Relaxed structures from a DFT study of NH3 adsorbed on GaAs(110), with one OH on each top Ga and one H on each top As

They can include metastable forms and reference structures, such as a clean host or a free molecule. Learned potentials proposed many of the starting structures, and made any amorphous part.

A slab (As30Ga30H27NO12), relaxed in r2SCAN+rVV10 with the first 42 atoms held:
100
Lattice="11.9803 0 0 0 11.2952 0 0 0 29" pbc="T T F"
H 0.693 4.458 5.005
H 4.683 4.457 5.003
H 8.671 4.458 5
H 0.688 10.106 5.002
H 4.677 10.106 5
H 8.676 10.107 5.001
O 3.862 4.509 5.504
O 7.853 4.507 5.505
O 11.853 4.505 5.507
O 3.858 10.156 5.505
O 7.857 10.155 5.505
O 11.848 10.156 5.504
H 2.028 2.266 5.864
H 6.022 2.264 5.863
H 10.014 2.266 5.864
H 2.027 7.912 5.863
H 6.022 7.912 5.863
H 10.016 7.911 5.863
Ga 0.007 5.607 6.942
Ga 4 5.609 6.94
Ga 7.993 5.608 6.941
Ga 0.006 11.257 6.94
Ga 3.999 11.257 6.94
Ga 7.994 11.256 6.94
As 2.003 1.36 7.065
As 5.997 1.359 7.064
As 9.991 1.36 7.066
As 2.004 7.007 7.065
As 5.997 7.007 7.065
As 9.991 7.006 7.065
Ga 1.995 2.848 9.015
Ga 5.989 2.847 9.014
Ga 9.982 2.848 9.015
As 0 4.254 8.992
As 3.993 4.253 8.988
As 7.986 4.253 8.988
Ga 1.995 8.495 9.015
Ga 5.989 8.495 9.014
Ga 9.983 8.493 9.014
As -0.001 9.901 8.988
As 3.993 9.901 8.988
As 7.987 9.9 8.988
Ga 7.987 0.013 10.983
As 2.013 1.392 10.966
As 5.969 1.39 10.977
As 9.99 1.409 10.986
Ga 0.002 5.673 10.984
Ga 3.998 5.667 10.976
Ga 7.975 5.653 10.997
As 2.007 7.08 11.011
As 5.984 7.084 10.998
As 9.976 7.061 10.991
Ga 0.008 11.287 11.002
Ga 3.986 11.219 11.062
Ga 5.976 2.817 12.943
Ga 2.005 2.865 12.889
Ga 5.88 8.616 12.909
Ga 9.979 2.827 12.966
As 7.977 4.232 13.001
As 11.971 4.241 12.964
As 4.004 4.255 12.979
Ga 2.117 8.54 12.984
Ga 9.98 8.491 12.965
As 0.03 9.852 12.991
As 7.976 9.884 12.962
As 3.98 10.088 13.219
As 5.984 7.1 14.829
As 9.991 1.302 14.899
As 1.886 1.548 14.931
As 2.028 6.952 14.928
As 9.983 6.983 14.915
As 6.057 1.43 14.985
Ga 0.004 5.569 14.999
Ga 4.073 5.602 15.028
Ga 7.925 5.657 15.001
Ga 0.048 11.227 15.003
Ga 7.979 11.194 15.011
H 1.403 2.606 15.902
Ga 3.93 0.754 15.956
H 6.509 2.486 15.973
H 10.022 2.199 16.111
H 6.022 7.94 16.082
H 10.01 7.881 16.124
H 2.008 7.82 16.164
O 11.899 4.41 16.413
H 4.033 9.746 16.39
O 4.407 4.539 16.501
O 7.545 4.695 16.517
O 7.92 10.134 16.484
O 0.099 10.221 16.515
H 5.356 4.617 16.694
H 1.008 10.146 16.829
H 8.322 4.293 16.917
H 8.778 10.079 16.918
O 3.654 10.499 16.852
H 4.023 2.995 17.25
H 0.02 4.863 17.255
N 3.918 2.011 17.582
H 3.052 1.925 18.103
H 4.68 1.796 18.218

A slab (As30Ga30H27NO12), relaxed in r2SCAN+rVV10 with the first 42 atoms held:
100
Lattice="11.9803 0 0 0 11.2952 0 0 0 29" pbc="T T F"
H 0.693 4.458 5.005
H 4.683 4.457 5.003
H 8.671 4.458 5
H 0.688 10.106 5.002
H 4.677 10.106 5
H 8.676 10.107 5.001
O 3.862 4.509 5.504
O 7.853 4.507 5.505
O 11.853 4.505 5.507
O 3.858 10.156 5.505
O 7.857 10.155 5.505
O 11.848 10.156 5.504
H 2.028 2.266 5.864
H 6.022 2.264 5.863
H 10.014 2.266 5.864
H 2.027 7.912 5.863
H 6.022 7.912 5.863
H 10.016 7.911 5.863
Ga 0.007 5.607 6.942
Ga 4 5.609 6.94
Ga 7.993 5.608 6.941
Ga 0.006 11.257 6.94
Ga 3.999 11.257 6.94
Ga 7.994 11.256 6.94
As 2.003 1.36 7.065
As 5.997 1.359 7.064
As 9.991 1.36 7.066
As 2.004 7.007 7.065
As 5.997 7.007 7.065
As 9.991 7.006 7.065
Ga 1.995 2.848 9.015
Ga 5.989 2.847 9.014
Ga 9.982 2.848 9.015
As 0 4.254 8.992
As 3.993 4.253 8.988
As 7.986 4.253 8.988
Ga 1.995 8.495 9.015
Ga 5.989 8.495 9.014
Ga 9.983 8.493 9.014
As -0.001 9.901 8.988
As 3.993 9.901 8.988
As 7.987 9.9 8.988
Ga 0.013 0 10.996
Ga 7.983 0.015 10.984
As 2.016 1.394 10.979
As 5.965 1.393 10.974
As 9.988 1.406 10.991
Ga 0.001 5.652 11
Ga 3.984 5.676 10.963
Ga 7.993 5.671 10.982
As 1.995 7.076 11.002
As 5.985 7.078 10.995
As 9.989 7.075 10.997
Ga 3.983 11.215 11.066
Ga 5.979 2.892 12.881
Ga 5.873 8.592 12.919
Ga 2.015 2.815 12.95
Ga 9.976 2.802 12.987
As 11.978 4.208 12.984
As 3.977 4.266 12.951
As 8.004 4.255 12.973
Ga 2.123 8.53 12.971
Ga 9.982 8.521 12.966
As 0.045 9.857 12.981
As 7.957 9.894 12.978
As 3.984 10.075 13.221
As 5.975 7.037 14.829
As 9.981 1.264 14.935
As 2.023 6.95 14.915
As 9.996 7.002 14.895
As 1.948 1.511 15.035
As 6.091 1.68 14.981
Ga 0.005 5.566 15.003
Ga 4.041 5.56 15.026
Ga 7.962 5.645 14.994
Ga 0.07 11.196 15
Ga 7.849 11.291 14.976
H 1.368 2.581 15.936
H 6.71 2.742 15.863
H 10.014 2.191 16.125
H 1.977 7.825 16.145
H 5.984 7.866 16.09
H 10.041 7.887 16.116
H 3.958 9.864 16.148
Ga 4.068 1.161 16.217
O 11.826 4.435 16.426
O 0.135 10.017 16.392
O 4.219 4.452 16.473
O 7.705 4.687 16.526
O 7.344 10.315 16.456
H 7.918 9.569 16.653
H 5.43 10.349 16.741
H 5.137 4.483 16.774
N 4.413 10.534 16.764
H 8.53 4.386 16.922
H 0.291 4.759 17.214
H 0.054 10.455 17.245
H 4.077 10.402 17.714
H 3.859 2.781 17.82
O 3.967 1.823 17.885

A slab (As30Ga30H27NO12), relaxed in r2SCAN+rVV10 with the first 42 atoms held:
100
Lattice="11.9803 0 0 0 11.2952 0 0 0 29" pbc="T T F"
H 0.693 4.458 5.005
H 4.683 4.457 5.003
H 8.671 4.458 5
H 0.688 10.106 5.002
H 4.677 10.106 5
H 8.676 10.107 5.001
O 3.862 4.509 5.504
O 7.853 4.507 5.505
O 11.853 4.505 5.507
O 3.858 10.156 5.505
O 7.857 10.155 5.505
O 11.848 10.156 5.504
H 2.028 2.266 5.864
H 6.022 2.264 5.863
H 10.014 2.266 5.864
H 2.027 7.912 5.863
H 6.022 7.912 5.863
H 10.016 7.911 5.863
Ga 0.007 5.607 6.942
Ga 4 5.609 6.94
Ga 7.993 5.608 6.941
Ga 0.006 11.257 6.94
Ga 3.999 11.257 6.94
Ga 7.994 11.256 6.94
As 2.003 1.36 7.065
As 5.997 1.359 7.064
As 9.991 1.36 7.066
As 2.004 7.007 7.065
As 5.997 7.007 7.065
As 9.991 7.006 7.065
Ga 1.995 2.848 9.015
Ga 5.989 2.847 9.014
Ga 9.982 2.848 9.015
As 0 4.254 8.992
As 3.993 4.253 8.988
As 7.986 4.253 8.988
Ga 1.995 8.495 9.015
Ga 5.989 8.495 9.014
Ga 9.983 8.493 9.014
As -0.001 9.901 8.988
As 3.993 9.901 8.988
As 7.987 9.9 8.988
Ga 0 0.002 10.994
Ga 3.991 0.003 10.991
Ga 7.985 0.002 10.994
As 1.995 1.418 10.993
As 5.989 1.415 10.999
As 9.983 1.419 10.989
Ga 3.998 5.636 11.002
Ga 7.975 5.649 10.994
Ga 0.006 5.661 10.987
As 2.005 7.062 10.992
As 5.986 7.065 10.991
As 9.979 7.06 10.993
Ga 9.986 2.895 12.932
Ga 1.99 2.84 12.979
Ga 5.992 2.803 13.012
As 4.001 4.23 13.011
As 0.012 4.273 12.988
As 7.966 4.255 13.002
Ga 2.002 8.492 12.969
Ga 5.982 8.505 12.962
Ga 9.983 8.492 12.97
As 0.001 9.897 12.999
As 3.989 9.906 12.992
As 7.989 9.9 12.999
As 2.001 1.346 14.924
As 9.996 1.428 14.865
As 2.003 7.008 14.924
As 5.983 7.021 14.909
As 9.982 7.004 14.92
As 5.992 1.285 14.972
Ga 0 5.614 15.046
Ga 3.997 5.609 15.044
Ga 7.975 5.621 15.046
Ga 8.055 11.267 15.039
Ga 11.951 11.288 15.026
Ga 3.964 11.188 15.09
H 2.01 2.25 16.128
H 10.027 2.309 16.085
H 2.06 7.926 16.116
H 5.972 7.932 16.108
H 10.002 7.912 16.12
H 6.03 2.211 16.16
O 3.704 10.049 16.448
O 3.896 4.543 16.509
O 11.836 4.518 16.485
O 7.795 4.557 16.507
O 8.268 10.204 16.505
O 11.613 10.251 16.484
H 9.202 10.176 16.758
H 4.755 4.436 16.932
H 0.687 4.429 16.962
H 8.636 4.404 16.951
H 0.433 9.999 16.957
H 4.473 9.986 17.071
H 6.787 9.956 17.745
N 5.878 9.87 18.205
H 5.873 8.992 18.712
H 5.82 10.605 18.899

A slab (As30Ga30H27NO12), relaxed in r2SCAN+rVV10 with the first 42 atoms held:
100
Lattice="11.9803 0 0 0 11.2952 0 0 0 29" pbc="T T F"
H 0.693 4.458 5.005
H 4.683 4.457 5.003
H 8.671 4.458 5
H 0.688 10.106 5.002
H 4.677 10.106 5
H 8.676 10.107 5.001
O 3.862 4.509 5.504
O 7.853 4.507 5.505
O 11.853 4.505 5.507
O 3.858 10.156 5.505
O 7.857 10.155 5.505
O 11.848 10.156 5.504
H 2.028 2.266 5.864
H 6.022 2.264 5.863
H 10.014 2.266 5.864
H 2.027 7.912 5.863
H 6.022 7.912 5.863
H 10.016 7.911 5.863
Ga 0.007 5.607 6.942
Ga 4 5.609 6.94
Ga 7.993 5.608 6.941
Ga 0.006 11.257 6.94
Ga 3.999 11.257 6.94
Ga 7.994 11.256 6.94
As 2.003 1.36 7.065
As 5.997 1.359 7.064
As 9.991 1.36 7.066
As 2.004 7.007 7.065
As 5.997 7.007 7.065
As 9.991 7.006 7.065
Ga 1.995 2.848 9.015
Ga 5.989 2.847 9.014
Ga 9.982 2.848 9.015
As 0 4.254 8.992
As 3.993 4.253 8.988
As 7.986 4.253 8.988
Ga 1.995 8.495 9.015
Ga 5.989 8.495 9.014
Ga 9.983 8.493 9.014
As -0.001 9.901 8.988
As 3.993 9.901 8.988
As 7.987 9.9 8.988
Ga 7.985 0.008 10.987
As 1.996 1.402 10.989
As 5.982 1.412 10.987
As 9.989 1.408 10.996
Ga 0.015 5.646 10.998
Ga 3.967 5.665 10.98
Ga 7.995 5.678 10.972
As 1.989 7.089 11.014
As 5.981 7.064 10.988
As 9.998 7.072 10.992
Ga 0.004 11.277 11.01
Ga 3.987 11.278 11.007
Ga 2.004 2.854 12.944
Ga 5.984 2.938 12.889
Ga 9.984 2.86 12.956
As 0.005 4.252 13.004
As 3.97 4.289 12.984
As 8.002 4.283 12.966
Ga 5.979 8.472 12.983
Ga 9.991 8.49 12.983
As 0.026 9.87 13.023
As 3.973 9.865 13.013
As 7.98 9.88 12.983
Ga 1.994 8.374 13.115
As 6.009 1.482 14.829
As 2.023 1.363 14.916
As 9.941 1.357 14.917
As 5.936 6.949 14.906
As 10.013 6.963 14.899
Ga 4.073 0.034 14.966
Ga 11.972 0.02 14.995
Ga 0.139 5.642 15.037
Ga 7.975 5.614 15.027
Ga 3.817 5.653 15.041
Ga 7.902 11.275 14.982
As 1.978 7.184 15.223
H 2.042 2.275 16.114
H 6.035 2.326 16.074
H 9.985 2.255 16.125
H 5.97 7.87 16.102
H 9.999 7.88 16.103
O 11.87 4.48 16.428
H 7.88 9.388 16.411
O 3.797 4.519 16.474
O 7.887 4.534 16.486
O 7.527 10.281 16.48
O 0.025 10.412 16.62
O 4.3 10.419 16.563
H 5.244 10.288 16.741
H 4.684 4.274 16.758
H 8.763 4.38 16.858
H 0.69 4.416 16.96
H 11.124 10.297 16.987
H 2.174 8.416 17.329
H 1.347 9.85 17.414
H 3.1 9.815 17.376
N 2.214 9.354 17.758
H 2.231 9.297 18.77

A slab (As30Ga30H27NO12), relaxed in r2SCAN+rVV10 with the first 42 atoms held:
100
Lattice="11.9803 0 0 0 11.2952 0 0 0 29" pbc="T T F"
H 0.693 4.458 5.005
H 4.683 4.457 5.003
H 8.671 4.458 5
H 0.688 10.106 5.002
H 4.677 10.106 5
H 8.676 10.107 5.001
O 3.862 4.509 5.504
O 7.853 4.507 5.505
O 11.853 4.505 5.507
O 3.858 10.156 5.505
O 7.857 10.155 5.505
O 11.848 10.156 5.504
H 2.028 2.266 5.864
H 6.022 2.264 5.863
H 10.014 2.266 5.864
H 2.027 7.912 5.863
H 6.022 7.912 5.863
H 10.016 7.911 5.863
Ga 0.007 5.607 6.942
Ga 4 5.609 6.94
Ga 7.993 5.608 6.941
Ga 0.006 11.257 6.94
Ga 3.999 11.257 6.94
Ga 7.994 11.256 6.94
As 2.003 1.36 7.065
As 5.997 1.359 7.064
As 9.991 1.36 7.066
As 2.004 7.007 7.065
As 5.997 7.007 7.065
As 9.991 7.006 7.065
Ga 1.995 2.848 9.015
Ga 5.989 2.847 9.014
Ga 9.982 2.848 9.015
As 0 4.254 8.992
As 3.993 4.253 8.988
As 7.986 4.253 8.988
Ga 1.995 8.495 9.015
Ga 5.989 8.495 9.014
Ga 9.983 8.493 9.014
As -0.001 9.901 8.988
As 3.993 9.901 8.988
As 7.987 9.9 8.988
Ga 7.986 0.008 10.987
As 1.996 1.402 10.989
As 5.982 1.412 10.987
As 9.99 1.407 10.995
Ga 0.015 5.646 10.999
Ga 3.968 5.665 10.98
Ga 7.996 5.678 10.972
As 1.989 7.089 11.014
As 5.982 7.064 10.987
As 9.999 7.072 10.992
Ga 0.004 11.277 11.011
Ga 3.987 11.278 11.007
Ga 2.006 2.854 12.944
Ga 5.984 2.938 12.889
Ga 9.985 2.861 12.955
As 0.006 4.251 13.003
As 3.972 4.289 12.984
As 8.004 4.283 12.966
Ga 5.98 8.474 12.982
Ga 9.991 8.49 12.983
As 0.027 9.868 13.024
As 3.972 9.864 13.013
As 7.981 9.881 12.984
Ga 1.995 8.372 13.118
As 6.01 1.481 14.831
As 2.024 1.362 14.916
As 9.944 1.358 14.916
As 5.937 6.952 14.904
As 10.014 6.962 14.899
Ga 4.074 0.033 14.967
Ga 11.973 0.019 14.996
Ga 0.138 5.64 15.037
Ga 7.974 5.616 15.025
Ga 3.821 5.652 15.042
Ga 7.906 11.276 14.983
As 1.979 7.179 15.226
H 2.042 2.274 16.114
H 6.035 2.326 16.075
H 9.988 2.256 16.125
H 5.97 7.873 16.1
H 10.003 7.879 16.103
O 11.864 4.478 16.428
H 7.885 9.388 16.413
O 3.818 4.517 16.473
O 7.877 4.537 16.486
O 7.537 10.283 16.483
O 0.025 10.411 16.621
O 4.3 10.413 16.562
H 5.244 10.283 16.742
H 4.709 4.286 16.754
H 8.751 4.376 16.858
H 0.681 4.415 16.964
H 11.125 10.312 16.996
H 2.171 8.41 17.326
H 1.346 9.845 17.418
H 3.1 9.808 17.375
N 2.214 9.347 17.758
H 2.233 9.288 18.769

A slab (As30Ga30H24O12), relaxed in r2SCAN+rVV10 with the first 42 atoms held:
96
Lattice="11.9803 0 0 0 11.2952 0 0 0 29" pbc="T T F"
H 0.693 4.458 5.005
H 4.683 4.457 5.003
H 8.671 4.458 5
H 0.688 10.106 5.002
H 4.677 10.106 5
H 8.676 10.107 5.001
O 3.862 4.509 5.504
O 7.853 4.507 5.505
O 11.853 4.505 5.507
O 3.858 10.156 5.505
O 7.857 10.155 5.505
O 11.848 10.156 5.504
H 2.028 2.266 5.864
H 6.022 2.264 5.863
H 10.014 2.266 5.864
H 2.027 7.912 5.863
H 6.022 7.912 5.863
H 10.016 7.911 5.863
Ga 0.007 5.607 6.942
Ga 4 5.609 6.94
Ga 7.993 5.608 6.941
Ga 0.006 11.257 6.94
Ga 3.999 11.257 6.94
Ga 7.994 11.256 6.94
As 2.003 1.36 7.065
As 5.997 1.359 7.064
As 9.991 1.36 7.066
As 2.004 7.007 7.065
As 5.997 7.007 7.065
As 9.991 7.006 7.065
Ga 1.995 2.848 9.015
Ga 5.989 2.847 9.014
Ga 9.982 2.848 9.015
As 0 4.254 8.992
As 3.993 4.253 8.988
As 7.986 4.253 8.988
Ga 1.995 8.495 9.015
Ga 5.989 8.495 9.014
Ga 9.983 8.493 9.014
As -0.001 9.901 8.988
As 3.993 9.901 8.988
As 7.987 9.9 8.988
Ga 3.993 0.002 10.992
Ga 7.986 0.002 10.992
Ga 11.979 0.003 10.992
As 1.996 1.416 10.994
As 5.99 1.416 10.993
As 9.982 1.417 10.994
Ga 0 5.65 10.996
Ga 3.992 5.649 10.992
Ga 7.986 5.65 10.992
As 1.996 7.064 10.994
As 5.989 7.064 10.993
As 9.983 7.064 10.994
Ga 1.995 2.846 12.973
Ga 5.989 2.849 12.971
Ga 9.981 2.847 12.973
As -0.001 4.253 13
As 3.992 4.253 12.997
As 7.987 4.254 12.997
Ga 1.996 8.495 12.973
Ga 5.989 8.494 12.972
Ga 9.981 8.496 12.972
As -0.001 9.9 12.996
As 3.993 9.901 12.997
As 7.986 9.901 12.997
As 2.005 1.357 14.923
As 5.997 1.362 14.92
As 9.991 1.358 14.922
As 2.005 7.008 14.922
As 5.998 7.006 14.922
As 9.992 7.008 14.921
Ga 0.007 5.61 15.047
Ga 4 5.608 15.045
Ga 7.995 5.609 15.045
Ga 0.007 11.254 15.044
Ga 4.002 11.255 15.045
Ga 7.991 11.258 15.045
H 2.027 2.262 16.125
H 6.023 2.266 16.122
H 10.014 2.262 16.124
H 2.029 7.913 16.124
H 6.021 7.911 16.124
H 10.015 7.914 16.122
O 3.863 4.503 16.477
O 7.864 4.506 16.48
O 11.849 4.51 16.483
O 11.848 10.148 16.476
O 3.876 10.153 16.481
O 7.846 10.158 16.481
H 0.689 4.459 16.985
H 4.68 4.458 16.985
H 8.685 4.459 16.98
H 0.683 10.107 16.987
H 4.7 10.107 16.978
H 8.666 10.1 16.981
